Relaxed point defects in NiBi3 (Pnma)

Each is one defect in a periodic cell, named by the atoms that it adds and removes. Nearby atoms may have rearranged, and its site needn't be the most stable one. Unless it was free, the lattice is the bulk crystal's, which may come from another functional.

One Bi vacancy (Bi35Ni12), relaxed in r2SCAN+rVV10:
47
Lattice="8.8399 4.1387 0 -8.8399 8.2775 0 -8.8399 0 11.4201" pbc="T T T"
Ni 0.658 1.02 0.175
Ni 0.821 5.191 0.214
Ni 0.838 9.299 0.207
Bi 3.409 5.049 0.947
Bi -5.415 5.317 0.959
Bi -1.771 1.023 1.27
Bi -1.637 5.177 1.316
Bi -1.64 9.326 1.336
Bi 0.901 2.998 1.948
Bi -7.888 7.341 1.939
Bi 0.935 7.24 1.973
Bi -3.583 3.116 3.721
Bi -3.606 7.281 3.745
Bi -3.648 11.331 3.709
Bi -6.145 5.192 4.446
Bi 2.693 5.174 4.392
Bi -6.132 9.29 4.431
Bi -9.912 9.282 4.706
Bi -1.018 5.185 4.777
Bi -1.079 9.316 4.789
Ni -3.654 1.018 5.477
Ni -3.618 5.183 5.508
Ni -3.634 9.323 5.575
Ni -5.229 3.109 5.88
Ni -5.252 11.375 5.924
Ni -5.212 7.239 5.962
Bi 0.951 3.071 6.554
Bi -7.815 3.123 6.676
Bi -7.787 7.281 6.683
Bi -2.746 3.079 7.012
Bi -2.7 7.246 7.018
Bi -11.544 7.269 7.008
Bi -5.349 1.032 7.639
Bi -5.274 5.146 7.7
Bi -5.266 9.337 7.719
Bi -0.916 5.172 9.448
Bi -9.472 9.354 9.382
Bi -9.597 5.145 9.454
Bi -7.026 7.22 10.18
Bi -7.048 3.006 10.27
Bi -6.983 11.488 10.301
Bi -3.316 2.716 10.418
Bi -12.088 7.527 10.399
Bi -3.352 7.269 10.453
Ni -9.627 3.12 11.24
Ni -9.57 7.245 11.202
Ni -9.637 11.369 11.206
